Relaxed point defects in Mg2SnTe4 (I-4)

Each is one defect in a periodic cell, named by the atoms that it adds and removes. Nearby atoms may have rearranged, and its site needn't be the most stable one. Unless it was free, the lattice is the bulk crystal's, which may come from another functional.

One interstitial Li atom (LiMg16Sn8Te32), relaxed in r2SCAN+rVV10 with the lattice free:
57
Lattice="-12.535 0 0 0 -12.535 0 18.8025 18.8024 12.5189" pbc="T T T"
Te -1.562 -1.577 1.565
Te -4.737 1.493 1.565
Te -8.014 -7.722 1.684
Te -1.74 -7.742 1.698
Te -4.558 -4.877 1.698
Te 1.716 -4.897 1.684
Te -8.024 -1.49 1.671
Te 1.726 1.406 1.671
Mg -6.348 -3.228 3.055
Li -3.149 -0.042 3.109
Mg 0.05 3.144 3.055
Mg 0.037 -3.241 3.164
Mg -6.335 3.157 3.164
Te -1.701 -4.917 4.547
Te 4.531 -4.907 4.535
Te 1.686 -1.451 4.52
Te 4.551 1.367 4.52
Te -4.597 4.833 4.547
Te 1.706 4.823 4.535
Te -4.684 -1.629 4.653
Te -1.614 1.546 4.653
Mg 3.115 3.085 6.24
Sn 0.008 6.216 6.249
Sn 6.229 6.235 6.249
Mg 3.122 9.366 6.24
Sn 0.014 -0.082 6.278
Sn 6.223 -0.002 6.278
Mg 9.341 3.177 6.324
Mg 9.431 9.275 6.324
Te 4.832 4.524 7.945
Te 1.405 7.927 7.945
Te 1.402 1.647 7.954
Te 7.666 1.657 7.981
Te 11.132 4.55 7.981
Te 7.64 7.901 7.981
Te 4.835 10.804 7.954
Te 11.106 10.794 7.981
Mg 3.118 6.226 9.347
Mg 9.386 6.226 9.369
Mg 3.118 12.493 9.369
Mg 9.386 12.493 9.391
Te 7.71 4.479 10.756
Te 13.954 4.506 10.756
Te 4.818 7.946 10.756
Te 11.061 7.972 10.756
Te 7.685 10.779 10.792
Te 13.965 10.777 10.784
Te 4.807 14.209 10.784
Te 11.087 14.207 10.792
Mg 12.435 6.18 12.414
Mg 6.337 6.271 12.414
Sn 9.396 9.382 12.489
Sn 15.694 9.389 12.459
Mg 6.245 12.497 12.497
Mg 12.527 12.49 12.497
Sn 9.376 15.604 12.489
Sn 15.613 15.597 12.46
